Relaxed point defects in CdSiN2 (Pna21)

Each is one defect in a periodic cell, named by the atoms that it adds and removes. Nearby atoms may have rearranged, and its site needn't be the most stable one. Unless it was free, the lattice is the bulk crystal's, which may come from another functional.

One interstitial Cu atom (Cd16CuN32Si16), relaxed in r2SCAN with the lattice free:
65
Lattice="-5.38 -6.7607 -5.2947 -5.4137 6.7856 -5.2919 5.3929 6.7586 -5.305" pbc="T T T"
Cd -3.11 4.196 -13.272
Cd -5.8 5.902 -13.277
Si -3.079 7.572 -13.326
N -2.94 7.182 -11.595
N -5.557 2.84 -11.502
Cu -1.486 8.335 -11.488
N -3.351 4.496 -11.001
N -6.04 5.617 -11.003
N -0.66 5.575 -10.994
N -0.719 12.33 -11.009
Cd -7.676 2.517 -10.671
Cd -4.958 0.815 -10.65
Cd -2.244 2.556 -10.607
Si -5.035 4.227 -10.607
Si -2.354 5.866 -10.593
Cd -2.747 9.709 -10.056
N -7.925 -0.566 -8.895
N -2.456 -0.525 -8.886
N -5.179 3.945 -8.894
N 0.219 3.906 -8.868
N -2.511 6.229 -8.883
N 0.158 10.64 -8.889
N -4.682 1.14 -8.401
N 0.664 1.138 -8.369
N -7.398 2.201 -8.387
N -2.011 2.241 -8.345
N 0.699 7.9 -8.302
N -2.037 8.977 -8.163
Cd -5.83 -0.826 -7.97
Si -3.002 0.848 -7.964
Si -5.667 2.542 -8.039
Si -0.326 2.536 -7.953
Cd -3.097 4.22 -7.955
Cd 2.33 4.178 -7.98
Cd -5.792 5.937 -7.952
Cd -0.418 5.905 -7.973
Si -3.06 7.577 -7.918
Si 2.404 7.615 -7.939
Si -0.329 9.282 -7.916
Cd -3.165 -2.376 -7.792
N -5.504 2.821 -6.297
N -5.539 -3.917 -6.24
N -2.837 0.509 -6.242
N -0.186 2.855 -6.233
N -2.984 7.26 -6.211
N 2.552 7.348 -6.221
N 1.921 4.68 -5.781
N -3.408 4.503 -5.704
N -0.748 5.628 -5.722
N -3.335 -2.229 -5.615
Cd -5.015 -5.943 -5.329
Si -5.036 -2.557 -5.278
Si -2.295 -0.848 -5.274
Cd 0.434 0.837 -5.339
Cd -2.273 2.544 -5.326
Si -5.09 4.194 -5.304
Si 0.265 4.278 -5.335
Si -2.427 5.896 -5.313
Si 3.034 5.956 -5.319
Cd -4.793 0.724 -5.191
N -2.459 -0.523 -3.562
N 0.22 3.93 -3.603
N 0.694 1.158 -3.083
N -2.001 2.243 -3.065
Si -0.316 2.545 -2.667

One Cd vacancy (Cd15N32Si16, net moment 1.8 μB), relaxed in r2SCAN:
63
Lattice="-5.3795 -6.7143 5.2497 5.3795 -6.7143 5.2497 5.3795 6.7143 5.2497" pbc="T T T"
Cd -0.376 -0.809 2.488
Cd 2.295 -2.527 2.64
Si 2.392 0.841 2.656
N -0.229 -3.893 4.361
N 2.531 0.53 4.364
N -0.646 -1.134 4.821
N 2.039 -2.25 4.88
N 4.721 -1.142 4.869
N 4.657 5.478 4.867
Cd 0.396 -5.867 5.23
Cd 3.217 -4.282 5.241
Cd -2.387 -4.246 5.235
Cd 3.103 2.546 5.236
Si 0.336 -2.521 5.262
Si 3.032 -0.866 5.274
N 2.882 -7.255 6.971
N -2.501 -7.245 6.978
N 0.19 -2.793 6.984
N 5.605 -2.828 6.975
N 2.902 -0.538 6.973
N 5.615 3.878 6.98
N 0.675 -5.571 7.48
N -2.014 -4.488 7.495
N 3.365 -4.498 7.486
N 6.057 1.135 7.492
N 3.371 2.227 7.464
N 6.064 -5.565 7.691
Cd 2.299 -9.238 7.877
Cd -0.4 -7.548 7.853
Si 2.356 -5.879 7.885
Si -0.326 -4.185 7.878
Si 5.028 -4.171 7.893
Cd 2.271 -2.521 7.852
Cd 7.699 -2.5 7.861
Cd 4.965 -0.83 7.89
Si 2.37 0.845 7.894
Si 7.744 0.832 7.886
Si 5.046 2.52 7.896
Cd -0.352 -0.761 7.992
N -0.215 -10.513 9.55
N 2.497 -6.176 9.6
N -0.179 -3.923 9.599
N 5.135 -3.871 9.606
N 2.55 0.546 9.563
N 7.856 0.52 9.595
N 2.044 -8.923 10.125
N 2.011 -2.212 10.102
N 7.376 -2.221 10.1
N 4.691 -1.139 10.129
Si 0.367 -9.221 10.514
Si 3.066 -7.547 10.507
Cd 0.419 -5.888 10.5
Cd 5.789 -5.885 10.453
Cd 3.065 -4.181 10.498
Si 0.334 -2.528 10.511
Si 5.708 -2.503 10.514
Si 8.408 -0.853 10.504
Si 2.987 -0.808 10.498
N 2.935 -7.24 12.221
N 5.594 -2.812 12.219
N 6.071 -5.557 12.71
N 3.373 -4.497 12.739
Si 5.061 -4.19 13.125

Ta in place of one Si atom (Cd16N32Si15Ta, charge +1), loosely relaxed in r2SCAN:
64
Lattice="-5.3795 -6.7143 5.2497 5.3795 -6.7143 5.2497 -5.3795 6.7143 5.2497" pbc="T T T"
N -2.028 2.225 2.255
Cd -0.4 -0.84 2.616
N -0.153 -3.885 4.337
N -2.866 0.529 4.345
N -3.148 -2.222 4.794
N -0.591 -1.106 4.863
Cd 0.415 -5.886 5.243
Cd -2.192 -4.248 5.244
Cd -4.932 0.894 5.241
Cd -2.333 2.544 5.234
Cd -4.972 -5.955 5.272
Cd 3.015 -4.221 5.264
Ta -5.011 -2.518 5.256
Si 0.366 -2.509 5.257
Si -2.25 -0.804 5.25
Si -5.054 4.196 5.256
N -2.53 -7.238 6.981
N 2.894 -7.238 6.966
N 0.201 -2.827 6.962
N -2.487 -0.552 6.958
N -5.185 3.889 6.965
N -5.193 -2.807 7.152
N -2.048 2.197 7.45
N -4.728 -5.552 7.494
N 0.676 -5.57 7.491
N -2.019 -4.497 7.486
N -4.712 1.132 7.479
N -7.388 2.207 7.496
Cd 2.317 -9.248 7.783
Cd -0.43 -7.516 7.797
Cd -3.1 -9.242 7.866
Si -3.052 -5.856 7.89
Si 2.353 -5.878 7.888
Si -0.335 -4.194 7.878
Cd -3.036 -2.519 7.921
Cd -5.825 -0.774 7.932
Cd -0.395 -0.845 7.868
Si -3.034 0.821 7.87
Si -5.708 2.518 7.881
Si -5.75 -4.227 7.977
N -0.288 -10.753 9.545
N -2.945 -6.134 9.598
N -0.205 -3.885 9.587
N -8.275 0.534 9.601
N -2.899 0.52 9.582
N -5.616 -3.91 9.668
N -3.337 -8.919 10.11
N -0.746 -7.71 10.064
N -8.761 -2.201 10.108
N -3.382 -2.221 10.141
N -0.694 -1.158 10.101
N -6.067 -1.146 10.151
Si -2.419 -7.49 10.509
Cd -4.979 -5.861 10.511
Cd -2.275 -4.192 10.498
Si -5.061 -2.526 10.538
Si -7.752 -0.839 10.522
Si -2.364 -0.841 10.509
N -2.501 -7.239 12.225
N -5.196 -2.829 12.257
N -4.706 -5.591 12.727
Cd -3.106 -9.224 13.119
Si -3.034 -5.869 13.14
Si -5.754 -4.255 13.072

Ta in place of one Si atom (Cd16N32Si15Ta, charge +1), relaxed in HSE06:
64
Lattice="-5.3795 -6.7143 5.2497 5.3795 -6.7143 5.2497 -5.3795 6.7143 5.2497" pbc="T T T"
N -2.03 2.228 2.255
Cd -0.407 -0.838 2.618
N -0.157 -3.889 4.339
N -2.87 0.532 4.347
N -3.164 -2.221 4.798
N -0.596 -1.105 4.863
Cd 0.425 -5.887 5.244
Cd -2.189 -4.245 5.246
Cd -4.927 0.891 5.243
Cd -2.322 2.544 5.236
Cd -4.963 -5.953 5.271
Cd 3.024 -4.22 5.266
Ta -5.014 -2.519 5.257
Si 0.362 -2.51 5.256
Si -2.256 -0.805 5.251
Si -5.053 4.197 5.256
N -2.528 -7.242 6.98
N 2.896 -7.24 6.968
N 0.2 -2.822 6.964
N -2.488 -0.554 6.961
N -5.185 3.894 6.967
N -5.194 -2.809 7.142
N -4.727 -5.554 7.492
N 0.675 -5.573 7.489
N -2.019 -4.494 7.485
N -4.714 1.129 7.48
N -7.39 2.21 7.494
N -2.048 2.2 7.452
Cd 2.309 -9.248 7.784
Cd -0.437 -7.514 7.796
Cd -3.108 -9.243 7.867
Si -3.049 -5.857 7.888
Si 2.353 -5.877 7.888
Si -0.334 -4.194 7.878
Cd -3.045 -2.519 7.92
Cd -5.832 -0.774 7.931
Cd -0.403 -0.843 7.868
Si -3.034 0.822 7.87
Si -5.708 2.519 7.879
Si -5.749 -4.228 7.973
N -0.282 -10.743 9.548
N -2.944 -6.135 9.599
N -0.204 -3.889 9.59
N -8.275 0.538 9.602
N -2.898 0.524 9.585
N -5.613 -3.911 9.666
N -3.339 -8.923 10.109
N -0.742 -7.719 10.067
N -8.759 -2.205 10.107
N -3.377 -2.225 10.14
N -0.69 -1.153 10.1
N -6.064 -1.142 10.149
Si -2.418 -7.494 10.507
Cd -4.972 -5.863 10.512
Cd -2.266 -4.194 10.497
Si -5.059 -2.525 10.536
Si -7.752 -0.839 10.52
Si -2.362 -0.841 10.508
N -2.5 -7.243 12.225
N -5.195 -2.825 12.258
N -4.706 -5.593 12.728
Cd -3.115 -9.225 13.118
Si -3.032 -5.87 13.138
Si -5.752 -4.253 13.072

Ta in place of one Si atom (Cd16N32Si15Ta, atomic moments summing to 0.6 μB), relaxed in HSE06:
64
Lattice="-5.3795 -6.7143 5.2497 5.3795 -6.7143 5.2497 -5.3795 6.7143 5.2497" pbc="T T T"
N -2.024 2.22 2.253
Cd -0.411 -0.839 2.612
N -0.165 -3.885 4.333
N -2.869 0.531 4.339
N -3.181 -2.214 4.792
N -0.607 -1.106 4.861
Cd 0.418 -5.89 5.238
Cd -2.2 -4.243 5.243
Si -2.266 -0.805 5.245
Cd -4.934 0.882 5.237
Cd -2.328 2.546 5.231
Cd -4.964 -5.959 5.268
Cd 3.023 -4.222 5.26
Ta -5.025 -2.527 5.258
Si 0.351 -2.509 5.252
Si -5.063 4.196 5.253
N -2.535 -7.24 6.972
N 2.888 -7.239 6.959
N 0.195 -2.827 6.957
N -2.491 -0.551 6.952
N -5.19 3.888 6.961
N -5.203 -2.814 7.14
N -2.041 2.195 7.446
N -4.722 -5.555 7.495
N 0.682 -5.571 7.486
N -2.012 -4.502 7.486
N -4.707 1.134 7.477
N -7.386 2.204 7.489
Cd 2.305 -9.252 7.781
Cd -0.439 -7.515 7.793
Cd -3.108 -9.247 7.862
Si -3.046 -5.859 7.885
Si 2.356 -5.878 7.883
Si -0.33 -4.198 7.875
Cd -3.05 -2.524 7.913
Cd -5.833 -0.773 7.926
Cd -0.406 -0.844 7.866
Si -3.031 0.822 7.864
Si -5.708 2.516 7.876
Si -5.748 -4.234 7.973
N -0.279 -10.749 9.537
N -2.943 -6.14 9.593
N -0.203 -3.888 9.584
N -8.273 0.531 9.59
N -2.901 0.518 9.575
N -5.614 -3.914 9.663
N -3.354 -8.921 10.105
N -0.752 -7.734 10.067
N -8.771 -2.202 10.105
N -3.391 -2.223 10.137
N -0.704 -1.16 10.099
N -6.077 -1.15 10.149
Si -2.426 -7.5 10.502
Cd -4.974 -5.868 10.504
Cd -2.27 -4.192 10.491
Si -5.068 -2.526 10.533
Si -7.76 -0.841 10.515
Si -2.374 -0.844 10.503
N -2.505 -7.244 12.215
N -5.199 -2.832 12.249
N -4.701 -5.594 12.72
Cd -3.114 -9.23 13.113
Si -3.029 -5.873 13.131
Si -5.749 -4.258 13.065

Sn in place of one Cd atom (Cd15N32Si16Sn, charge +2), loosely relaxed in r2SCAN:
64
Lattice="-5.3795 -6.7143 5.2497 5.3795 -6.7143 5.2497 -5.3795 6.7143 5.2497" pbc="T T T"
N -2.015 2.219 2.239
Cd -0.434 -0.862 2.672
N -0.185 -3.895 4.343
N -2.897 0.545 4.361
N -3.373 -2.219 4.855
N -0.686 -1.141 4.88
Sn -4.908 -5.872 5.211
Cd -2.219 -4.132 5.249
Cd -4.986 0.844 5.228
Cd -2.258 2.515 5.241
Cd 0.412 -5.877 5.255
Cd 3.023 -4.157 5.258
Si -5.034 -2.518 5.281
Si 0.334 -2.516 5.257
Si -2.373 -0.834 5.267
Si -5.013 4.206 5.275
N -2.493 -7.262 6.97
N 2.898 -7.23 6.988
N -5.179 -2.816 6.975
N 0.202 -2.827 6.966
N -2.513 -0.536 6.979
N -5.204 3.905 6.97
N -4.709 -5.575 7.326
N 0.667 -5.564 7.507
N -2.021 -4.496 7.48
N -4.709 1.15 7.477
N -7.407 2.204 7.519
N -2.016 2.221 7.5
Cd -0.44 -0.871 7.803
Cd -3.109 -9.244 7.868
Cd 2.287 -9.231 7.86
Cd -0.391 -7.548 7.861
Si -2.999 -5.881 7.863
Si 2.347 -5.864 7.902
Si -5.731 -4.174 7.871
Si -0.342 -4.185 7.888
Cd -3.099 -2.522 7.884
Cd -5.776 -0.819 7.851
Si -3.035 0.845 7.885
Si -5.719 2.517 7.881
N -2.915 -6.18 9.574
N -5.523 -3.908 9.576
N -0.229 -3.83 9.595
N -8.381 0.531 9.649
N -2.868 0.562 9.603
N -0.149 -10.729 9.654
N -3.376 -8.921 10.104
N -0.692 -7.904 10.09
N -8.726 -2.223 10.116
N -3.322 -2.193 10.13
N -6.048 -1.142 10.103
N -0.585 -0.993 10.151
Si -2.364 -7.557 10.499
Cd -4.982 -5.893 10.502
Cd -2.285 -4.201 10.503
Si -5.014 -2.518 10.506
Si -7.71 -0.877 10.531
Si -2.359 -0.794 10.534
N -2.494 -7.244 12.22
N -5.176 -2.843 12.225
N -4.727 -5.603 12.775
Cd -3.1 -9.235 13.115
Si -3.04 -5.878 13.115
Si -5.723 -4.218 13.113

Sn in place of one Cd atom (Cd39N80Si40Sn), loosely relaxed in r2SCAN:
160
Lattice="0 13.4287 0 5.3795 6.7143 -10.4993 -10.7589 6.7143 -5.2497" pbc="T T T"
N -2.512 12.896 -14.013
N -5.183 17.325 -14.025
N -2.484 19.611 -14.017
N -5.181 24.018 -14.025
N -2.014 15.643 -13.51
N -4.708 21.279 -13.489
N -2.019 22.355 -13.505
N -4.681 14.6 -13.429
Cd -3.106 10.893 -13.124
Cd -5.781 12.594 -13.138
Cd -0.411 12.594 -13.121
Si -3.009 14.273 -13.077
Si -0.338 15.945 -13.105
Si -5.72 15.966 -13.085
Cd -3.098 17.621 -13.121
Cd -5.798 19.314 -13.114
Cd -0.399 19.308 -13.121
Si -3.027 20.979 -13.101
Si -5.723 22.654 -13.105
Si -0.338 22.659 -13.108
N -0.195 9.529 -11.396
N -2.866 13.956 -11.375
N 2.471 13.959 -11.392
N -0.238 16.236 -11.391
N -5.608 16.271 -11.378
N 2.485 20.65 -11.411
N -2.898 20.681 -11.389
N -5.588 22.966 -11.393
N -3.362 11.207 -10.879
N 2.025 11.205 -10.878
N -6.047 12.284 -10.894
N -0.669 12.274 -10.878
N -3.384 17.933 -10.879
N 1.956 17.901 -10.887
N -6.066 19.014 -10.867
N -0.7 18.992 -10.882
Cd -2.28 9.235 -10.499
Cd 3.104 9.223 -10.513
Si -5.044 10.908 -10.484
Si 0.343 10.9 -10.482
Si -7.729 12.583 -10.499
Si -2.347 12.576 -10.473
Si 3.018 12.596 -10.475
Cd -4.975 14.265 -10.512
Cd 0.393 14.258 -10.497
Cd -7.683 15.943 -10.501
Cd -2.312 15.958 -10.49
Cd 3.1 15.956 -10.516
Si -5.062 17.636 -10.47
Si 0.294 17.608 -10.482
Si 2.994 19.249 -10.511
Si -7.748 19.309 -10.477
Si -2.372 19.306 -10.48
Cd -4.981 20.983 -10.497
Cd 0.407 20.959 -10.512
Cd -7.674 22.672 -10.503
N 2.899 6.164 -8.795
N -5.184 10.604 -8.771
N 0.204 10.598 -8.771
N -7.856 12.883 -8.785
N -2.49 12.88 -8.762
N 2.876 12.888 -8.761
N -5.191 17.328 -8.759
N 0.173 17.315 -8.768
N -7.891 19.609 -8.76
N -2.506 19.604 -8.768
N -4.713 7.858 -8.253
N 0.68 7.851 -8.27
N -2.015 8.918 -8.257
N 3.37 8.922 -8.26
N -4.709 14.571 -8.262
N 0.663 14.568 -8.256
N -7.399 15.636 -8.262
N -2.029 15.634 -8.254
N 3.357 15.635 -8.259
N -7.404 8.93 -8.247
Si -3.033 7.549 -7.855
Si 2.362 7.537 -7.876
Si -5.72 9.234 -7.857
Si -0.332 9.224 -7.863
Cd -8.484 10.911 -7.878
Cd -3.095 10.889 -7.875
Cd 2.286 10.892 -7.872
Cd -5.781 12.595 -7.877
Cd -0.401 12.587 -7.872
Si -8.398 14.251 -7.87
Si -3.031 14.257 -7.859
Si 2.342 14.265 -7.855
Si -5.722 15.945 -7.859
Si -0.35 15.94 -7.859
Cd -8.481 17.604 -7.876
Cd -3.101 17.613 -7.875
Cd 2.275 17.61 -7.9
Cd -5.797 19.317 -7.873
Cd -0.412 19.314 -7.893
Si -8.415 20.989 -7.862
N 2.494 7.24 -6.163
N -0.198 9.528 -6.152
N -8.25 13.957 -6.157
N -2.902 7.247 -6.143
N -8.304 7.263 -6.126
N -5.583 9.537 -6.144
N -2.894 13.954 -6.149
N 2.473 13.967 -6.139
N -0.21 16.243 -6.149
N -5.59 16.25 -6.146
N 2.014 4.499 -5.656
N -0.686 5.569 -5.654
N -8.735 11.227 -5.628
N -3.361 11.201 -5.634
N 2.011 11.214 -5.627
N -6.042 12.284 -5.628
N -0.675 12.277 -5.627
N -8.767 17.929 -5.634
N -3.378 17.929 -5.634
N -6.074 19.001 -5.628
Si 0.332 4.199 -5.261
Cd 0.408 7.533 -5.271
Sn -10.422 7.564 -5.267
Cd -4.975 14.262 -5.252
Cd -7.672 15.949 -5.252
Cd -2.299 15.952 -5.262
Si -10.448 17.55 -5.252
Si -2.362 5.873 -5.237
Cd -4.98 7.545 -5.247
Cd -2.279 9.23 -5.248
Cd -7.648 9.265 -5.243
Si -5.038 10.906 -5.229
Si 0.334 10.897 -5.231
Si -10.422 10.959 -5.235
Si -7.718 12.596 -5.231
Si -2.359 12.581 -5.237
Cd -10.324 14.234 -5.226
Cd 0.389 14.257 -5.246
Si -5.056 17.623 -5.234
Si -7.751 19.293 -5.221
N 0.205 3.904 -3.556
N -2.494 6.171 -3.523
N -5.177 10.602 -3.517
N 0.202 10.579 -3.522
N -2.498 12.889 -3.531
N -5.189 17.322 -3.521
N 0.684 7.826 -3.037
N -4.71 7.853 -3.006
N -2.012 8.91 -3.007
N -4.708 14.571 -3.012
N 0.659 14.582 -2.984
N -2.022 15.643 -3.019
Si -0.347 2.554 -2.639
Cd -3.102 4.186 -2.625
Cd -0.41 5.874 -2.623
Si -3.03 7.542 -2.606
Si -0.325 9.193 -2.618
Cd -3.084 10.892 -2.621
Cd -0.418 12.577 -2.637
Si -3.027 14.26 -2.619
N -0.202 2.931 -0.954
N -0.154 9.437 -0.904
N -0.782 12.078 -0.469
N -0.677 5.61 -0.364

Sn in place of one Cd atom (Cd39N80Si40Sn, charge +1, atomic moments summing to 0.7 μB), relaxed in r2SCAN:
160
Lattice="0 13.4287 0 5.3795 6.7143 -10.4993 -10.7589 6.7143 -5.2497" pbc="T T T"
N -2.505 12.886 -14.018
N -5.171 17.325 -14.026
N -2.485 19.609 -14.021
N -5.178 24.03 -14.021
N -4.691 14.58 -13.561
N -2.011 15.64 -13.513
N -4.704 21.284 -13.504
N -2.016 22.357 -13.509
Cd -3.094 10.886 -13.11
Cd -5.792 12.573 -13.098
Cd -0.397 12.601 -13.12
Si -3.002 14.265 -13.105
Si -0.328 15.948 -13.108
Si -5.723 15.968 -13.113
Cd -3.083 17.625 -13.117
Cd -5.788 19.32 -13.116
Cd -0.398 19.317 -13.127
Si -3.023 20.98 -13.107
Si -5.717 22.656 -13.104
Si -0.336 22.668 -13.113
N -0.199 9.542 -11.401
N -2.903 13.964 -11.401
N 2.488 13.961 -11.395
N -5.568 16.242 -11.408
N -0.204 16.249 -11.397
N -2.889 20.677 -11.396
N 2.497 20.674 -11.401
N -5.584 22.964 -11.393
N -3.366 11.212 -10.878
N 2.015 11.215 -10.887
N -6.05 12.286 -10.879
N -0.678 12.29 -10.884
N -3.364 17.928 -10.884
N 2.014 17.922 -10.886
N -6.058 18.998 -10.874
N -0.674 19 -10.884
Cd -2.281 9.236 -10.5
Cd 3.064 9.25 -10.507
Si -5.044 10.904 -10.478
Si 0.331 10.913 -10.485
Si -7.735 12.59 -10.487
Si -2.358 12.589 -10.485
Si 3.024 12.591 -10.482
Cd -4.979 14.26 -10.486
Cd 0.404 14.262 -10.496
Cd -7.664 15.949 -10.505
Cd 3.091 15.945 -10.498
Cd -2.285 15.954 -10.496
Si -5.043 17.622 -10.488
Si 0.332 17.622 -10.486
Si -7.738 19.305 -10.473
Si -2.354 19.305 -10.483
Si 3.008 19.295 -10.488
Cd -4.97 20.975 -10.501
Cd 0.396 20.977 -10.51
Cd -7.665 22.668 -10.495
N 2.907 6.177 -8.779
N -5.189 10.6 -8.768
N 0.203 10.609 -8.773
N -7.863 12.891 -8.775
N -2.494 12.894 -8.775
N 2.892 12.891 -8.769
N -5.181 17.32 -8.777
N 0.201 17.32 -8.773
N -2.49 19.607 -8.772
N -7.883 19.607 -8.75
N -4.705 7.857 -8.257
N 0.684 7.857 -8.268
N -2.011 8.927 -8.26
N 3.37 8.93 -8.267
N -4.706 14.575 -8.256
N 0.674 14.57 -8.252
N -7.394 15.638 -8.263
N -2.016 15.643 -8.258
N 3.364 15.639 -8.254
N -7.407 8.916 -8.224
Si 2.36 7.55 -7.866
Si -3.022 7.553 -7.861
Si -5.716 9.227 -7.855
Si -0.33 9.232 -7.865
Cd -8.47 10.912 -7.882
Cd -3.092 10.899 -7.882
Cd 2.279 10.908 -7.87
Cd -5.779 12.598 -7.875
Cd -0.407 12.597 -7.879
Si -8.402 14.262 -7.863
Si -3.025 14.267 -7.861
Si 2.354 14.264 -7.854
Si -0.336 15.947 -7.861
Si -5.716 15.95 -7.862
Cd -8.472 17.598 -7.88
Cd -3.093 17.617 -7.88
Cd 2.282 17.611 -7.879
Cd -5.774 19.311 -7.895
Cd -0.404 19.315 -7.884
Si -8.428 20.982 -7.864
N 2.497 7.248 -6.155
N -0.194 9.534 -6.153
N -5.588 16.263 -6.151
N -8.385 7.257 -6.095
N -2.887 7.253 -6.149
N -5.574 9.537 -6.144
N -8.267 13.961 -6.15
N -2.889 13.965 -6.149
N 2.488 13.964 -6.136
N -0.204 16.249 -6.146
N 2.018 4.497 -5.635
N -0.674 5.57 -5.639
N -8.734 11.219 -5.633
N -3.359 11.212 -5.637
N 2.019 11.212 -5.625
N -6.045 12.289 -5.632
N -0.673 12.284 -5.628
N -8.745 17.924 -5.631
N -3.376 17.94 -5.638
N -6.073 19.023 -5.646
Cd 0.408 7.544 -5.261
Sn -10.389 7.56 -5.275
Cd -2.276 9.239 -5.255
Cd -4.971 14.27 -5.254
Cd 0.396 14.259 -5.268
Cd -7.656 15.94 -5.25
Cd -2.297 15.963 -5.265
Si 0.336 4.197 -5.243
Si -2.354 5.879 -5.238
Cd -4.956 7.551 -5.247
Cd -7.62 9.279 -5.244
Si -10.409 10.94 -5.227
Si -5.035 10.915 -5.232
Si 0.338 10.904 -5.238
Si -7.722 12.597 -5.233
Si -2.357 12.591 -5.24
Cd -10.346 14.252 -5.245
Si -10.413 17.584 -5.232
Si -5.056 17.637 -5.242
Si -7.739 19.284 -5.216
N 0.207 3.895 -3.528
N -2.487 6.18 -3.524
N -5.179 10.608 -3.522
N 0.205 10.593 -3.525
N -2.498 12.896 -3.528
N -5.194 17.333 -3.53
N 0.678 7.85 -3.015
N -4.703 7.856 -3.007
N -2.013 8.925 -3.009
N -4.703 14.58 -3.01
N 0.652 14.566 -2.989
N -2.02 15.653 -3.008
Cd -0.425 12.568 -2.674
Si -0.345 2.531 -2.639
Cd -3.108 4.199 -2.637
Cd -0.406 5.888 -2.635
Si -3.023 7.55 -2.608
Si -0.333 9.22 -2.613
Cd -3.094 10.896 -2.633
Si -3.026 14.27 -2.614
N -0.17 2.837 -0.909
N -0.196 9.516 -0.898
N -0.674 5.571 -0.388
N -0.678 12.241 -0.412

Sn in place of one Cd atom (Cd15N32Si16Sn, charge +2), loosely relaxed in HSE06:
64
Lattice="-5.3795 -6.7143 5.2497 5.3795 -6.7143 5.2497 -5.3795 6.7143 5.2497" pbc="T T T"
N -2.015 2.224 2.24
Cd -0.445 -0.862 2.669
N -0.187 -3.898 4.345
N -2.896 0.552 4.361
N -3.371 -2.221 4.854
N -0.684 -1.135 4.879
Sn -4.922 -5.879 5.213
Cd -4.975 0.844 5.23
Cd -2.248 2.518 5.243
Cd 0.419 -5.877 5.259
Cd 3.034 -4.16 5.258
Cd -2.213 -4.127 5.252
Si -5.033 -2.518 5.278
Si 0.333 -2.515 5.258
Si -2.374 -0.831 5.263
Si -5.017 4.207 5.276
N -2.495 -7.262 6.967
N 2.895 -7.235 6.989
N -5.176 -2.812 6.974
N 0.201 -2.819 6.969
N -2.51 -0.541 6.979
N -5.205 3.908 6.973
N -4.703 -5.58 7.319
N 0.667 -5.569 7.509
N -2.019 -4.49 7.481
N -4.705 1.145 7.477
N -7.405 2.208 7.523
N -2.015 2.228 7.499
Cd -0.446 -0.865 7.808
Cd -5.78 -0.819 7.85
Cd -3.116 -9.244 7.868
Cd 2.277 -9.232 7.86
Cd -0.4 -7.548 7.862
Si -2.993 -5.879 7.865
Si 2.35 -5.863 7.899
Si -5.727 -4.174 7.863
Si -0.338 -4.184 7.887
Cd -3.108 -2.522 7.886
Si -3.028 0.846 7.882
Si -5.714 2.514 7.881
N -2.911 -6.176 9.578
N -5.523 -3.915 9.571
N -0.232 -3.832 9.596
N -2.878 0.567 9.603
N -0.145 -10.737 9.654
N -8.387 0.53 9.653
N -3.375 -8.927 10.105
N -0.692 -7.902 10.089
N -8.728 -2.229 10.116
N -3.327 -2.198 10.129
N -6.046 -1.136 10.1
N -0.593 -0.992 10.155
Si -2.365 -7.559 10.498
Cd -4.97 -5.892 10.504
Cd -2.278 -4.199 10.507
Si -5.022 -2.521 10.503
Si -7.71 -0.883 10.529
Si -2.371 -0.791 10.532
N -2.49 -7.25 12.223
N -5.176 -2.837 12.225
N -4.722 -5.607 12.775
Cd -3.107 -9.235 13.118
Si -3.035 -5.878 13.112
Si -5.719 -4.22 13.108

Sn in place of one Cd atom (Cd15N32Si16Sn, charge +1, atomic moments summing to 0.8 μB), loosely relaxed in HSE06:
64
Lattice="-5.3795 -6.7143 5.2497 5.3795 -6.7143 5.2497 -5.3795 6.7143 5.2497" pbc="T T T"
N -2.009 2.219 2.229
Cd -0.421 -0.85 2.643
N -2.874 0.54 4.343
N -0.187 -3.895 4.355
N -3.356 -2.21 4.858
N -0.662 -1.135 4.872
Sn -4.995 -5.865 5.219
Cd 0.429 -5.882 5.245
Cd 3.089 -4.177 5.24
Cd -4.949 0.83 5.246
Cd -2.272 2.518 5.238
Cd -2.235 -4.149 5.253
Si -5.032 -2.482 5.267
Si 0.346 -2.516 5.266
Si -2.348 -0.832 5.258
Si -5.036 4.162 5.266
N -2.501 -7.255 6.982
N 2.905 -7.252 6.969
N -5.177 -2.811 6.969
N 0.206 -2.829 6.976
N -2.495 -0.533 6.969
N -5.189 3.889 6.977
N -4.685 -5.564 7.437
N 0.683 -5.583 7.483
N -2.005 -4.494 7.488
N -4.703 1.137 7.493
N -7.401 2.212 7.519
N -2.019 2.228 7.487
Cd -0.43 -0.855 7.832
Cd -3.113 -9.241 7.875
Cd 2.271 -9.233 7.862
Cd -0.409 -7.542 7.872
Si -2.997 -5.87 7.892
Si 2.364 -5.876 7.88
Si -5.72 -4.178 7.878
Si -0.322 -4.206 7.886
Cd -3.099 -2.521 7.869
Cd -5.794 -0.822 7.858
Si -3.022 0.842 7.883
Si -5.711 2.511 7.892
N -0.168 -10.586 9.587
N -2.895 -6.17 9.603
N -5.571 -3.893 9.585
N -0.193 -3.914 9.603
N -2.873 0.538 9.596
N -8.376 0.547 9.651
N -3.356 -8.928 10.118
N -0.677 -7.841 10.119
N -8.746 -2.224 10.118
N -3.37 -2.215 10.108
N -0.675 -1.177 10.089
N -6.074 -1.124 10.1
Si -2.358 -7.546 10.519
Cd -4.967 -5.874 10.494
Cd -2.272 -4.183 10.503
Si -5.053 -2.506 10.496
Si -7.741 -0.859 10.531
Si -2.367 -0.843 10.508
N -2.508 -7.245 12.24
N -5.186 -2.81 12.209
N -4.725 -5.576 12.763
Cd -3.103 -9.244 13.121
Si -3.043 -5.867 13.133
Si -5.724 -4.18 13.107
